Relaxed surfaces of YRh2B2 (Fddd)

Miller indices refer to the conventional cell with roughly a = 6.3 Å, b = 9.0 Å, c = 9.9 Å. A slab's termination, or an adsorbate's site, needn't be the most stable one. Unless it was free, the lattice is the bulk crystal's, which may come from another functional.

A (111) slab (8 B, 8 Rh and 4 Y atoms), relaxed in RPBE:
20
Lattice="5.5768 0 0 -1.7586 5.6991 0 0 0 23.3778" pbc="T T F"
Y 4.294 1.206 7.956
B 2.846 3.51 8.071
Rh 1.457 2.091 8.317
B 1.881 0.347 9.195
Rh -1.329 4.412 9.234
Rh 1.463 4.532 9.376
B -0.008 2.902 9.654
Rh 0.408 1.134 10.619
B 2.865 5.196 10.731
Y 3.173 2.237 11.212
Y 0.345 4.448 12.166
B 0.652 1.489 12.647
Rh 3.109 5.551 12.759
B 3.525 3.784 13.724
Rh 2.054 2.153 14.001
Rh 4.846 2.273 14.143
B 3.395 0.639 14.183
Rh 2.06 4.594 15.061
B 0.671 3.175 15.307
Y -0.777 5.479 15.422

A (111) slab with H added as an adsorbate (16 B, 1 H, 16 Rh and 8 Y atoms), relaxed in RPBE with the first 20 atoms held:
41
Lattice="3.8182 5.6991 0 -7.3354 5.6991 0 0 0 23.3778" pbc="T T F"
Y -1.283 1.206 6.706
Y -3.041 6.906 6.706
B -2.73 3.51 6.821
B -4.489 9.209 6.821
Rh -5.879 7.79 7.067
Rh -0.302 7.79 7.067
B -5.455 6.046 7.945
B 0.122 6.046 7.945
Rh -1.329 4.412 7.984
Rh -3.088 10.111 7.984
Rh -4.113 4.532 8.126
Rh 1.463 4.532 8.126
B -0.008 2.902 8.404
B -1.766 8.601 8.404
Rh 0.408 1.134 9.369
Rh -1.35 6.833 9.369
B -2.712 5.196 9.481
B 2.865 5.196 9.481
Y -2.404 2.237 9.962
Y -4.163 7.936 9.962
Y -5.238 4.469 10.874
Y 0.345 4.467 10.921
B 0.664 1.496 11.398
B -1.088 7.176 11.386
Rh -2.475 5.531 11.528
Rh 3.115 5.561 11.507
B -2.02 3.792 12.486
B -3.797 9.499 12.471
Rh 0.332 7.893 12.719
Rh -5.267 7.854 12.76
Rh -0.711 2.277 12.9
B -3.905 6.342 12.904
B 1.645 6.35 12.928
Rh -2.465 7.994 12.856
Rh 2.068 4.609 13.805
Rh -3.576 4.608 13.904
B 0.685 3.201 14.055
B -1.049 8.755 14.055
Y -6.282 5.488 14.179
Y -0.767 5.555 14.169
H -4.096 5.311 15.334

A (111) slab with H added as an adsorbate (16 B, 1 H, 16 Rh and 8 Y atoms), relaxed in RPBE with the first 20 atoms held:
41
Lattice="3.8182 5.6991 0 -7.3354 5.6991 0 0 0 23.3778" pbc="T T F"
Y -1.283 1.206 6.706
Y -3.041 6.906 6.706
B -2.73 3.51 6.821
B -4.489 9.209 6.821
Rh -5.879 7.79 7.067
Rh -0.302 7.79 7.067
B -5.455 6.046 7.945
B 0.122 6.046 7.945
Rh -1.329 4.412 7.984
Rh -3.088 10.111 7.984
Rh -4.113 4.532 8.126
Rh 1.463 4.532 8.126
B -0.008 2.902 8.404
B -1.766 8.601 8.404
Rh 0.408 1.134 9.369
Rh -1.35 6.833 9.369
B -2.712 5.196 9.481
B 2.865 5.196 9.481
Y -2.404 2.237 9.962
Y -4.163 7.936 9.962
Y 0.385 4.44 10.922
Y -5.266 4.438 10.968
B 0.614 1.525 11.383
B -1.072 7.143 11.413
Rh -2.44 5.52 11.504
Rh 3.11 5.546 11.506
B -3.904 9.433 12.445
B -2.023 3.786 12.546
B -3.965 6.287 12.813
Rh -5.303 7.766 12.752
Rh 0.311 7.838 12.782
Rh -0.726 2.26 12.89
Rh -2.509 7.963 12.863
B 1.691 6.326 13.019
Rh 1.983 4.478 13.786
Rh -3.534 4.622 13.808
B -1.135 8.947 13.979
Y -0.676 5.421 14.178
Y -6.532 5.54 14.255
B 0.724 2.846 14.38
H 0.568 2.129 15.403

A (111) slab with H added as an adsorbate (16 B, 1 H, 16 Rh and 8 Y atoms), relaxed in RPBE with the first 20 atoms held:
41
Lattice="3.8182 5.6991 0 -7.3354 5.6991 0 0 0 23.3778" pbc="T T F"
Y -1.283 1.206 6.706
Y -3.041 6.906 6.706
B -2.73 3.51 6.821
B -4.489 9.209 6.821
Rh -5.879 7.79 7.067
Rh -0.302 7.79 7.067
B -5.455 6.046 7.945
B 0.122 6.046 7.945
Rh -1.329 4.412 7.984
Rh -3.088 10.111 7.984
Rh -4.113 4.532 8.126
Rh 1.463 4.532 8.126
B -0.008 2.902 8.404
B -1.766 8.601 8.404
Rh 0.408 1.134 9.369
Rh -1.35 6.833 9.369
B -2.712 5.196 9.481
B 2.865 5.196 9.481
Y -2.404 2.237 9.962
Y -4.163 7.936 9.962
Y -5.211 4.447 10.879
Y 0.322 4.464 10.915
B 0.693 1.451 11.405
B -1.111 7.198 11.395
Rh 3.122 5.535 11.499
Rh -2.49 5.556 11.528
B -2.057 3.768 12.438
B -3.77 9.481 12.466
Rh 0.316 7.841 12.742
Rh -5.253 7.845 12.767
Rh -0.71 2.271 12.878
B 1.643 6.317 12.878
Rh -2.457 7.995 12.922
B -3.874 6.367 13.038
Rh -3.489 4.56 13.846
Rh 2.073 4.594 13.802
B 0.682 3.183 14.038
Y -6.325 5.502 14.093
Y -0.786 5.489 14.171
B -1.02 8.728 14.162
H -4.571 3.928 15.185

A (111) slab with N added as an adsorbate (16 B, 1 N, 16 Rh and 8 Y atoms), relaxed in RPBE with the first 20 atoms held:
41
Lattice="3.8182 5.6991 0 -7.3354 5.6991 0 0 0 23.3778" pbc="T T F"
Y -1.283 1.206 6.706
Y -3.041 6.906 6.706
B -2.73 3.51 6.821
B -4.489 9.209 6.821
Rh -5.879 7.79 7.067
Rh -0.302 7.79 7.067
B -5.455 6.046 7.945
B 0.122 6.046 7.945
Rh -1.329 4.412 7.984
Rh -3.088 10.111 7.984
Rh -4.113 4.532 8.126
Rh 1.463 4.532 8.126
B -0.008 2.902 8.404
B -1.766 8.601 8.404
Rh 0.408 1.134 9.369
Rh -1.35 6.833 9.369
B -2.712 5.196 9.481
B 2.865 5.196 9.481
Y -2.404 2.237 9.962
Y -4.163 7.936 9.962
Y -5.223 4.432 10.926
Y 0.338 4.44 10.96
B 0.644 1.495 11.418
B -1.139 7.212 11.378
Rh 3.123 5.528 11.484
Rh -2.474 5.554 11.508
B -2.088 3.773 12.489
B -3.854 9.471 12.484
Rh 0.267 7.819 12.74
Rh -5.323 7.867 12.804
Rh -0.774 2.245 12.86
B 1.62 6.308 12.858
B -3.977 6.353 12.932
Rh -2.524 7.96 12.885
Rh -3.568 4.585 13.774
Rh 2.091 4.651 13.824
B -1.117 8.849 14.041
Y -6.389 5.464 14.151
B 0.54 3.106 14.257
Y -0.841 5.47 14.356
N 0.551 4.044 15.253
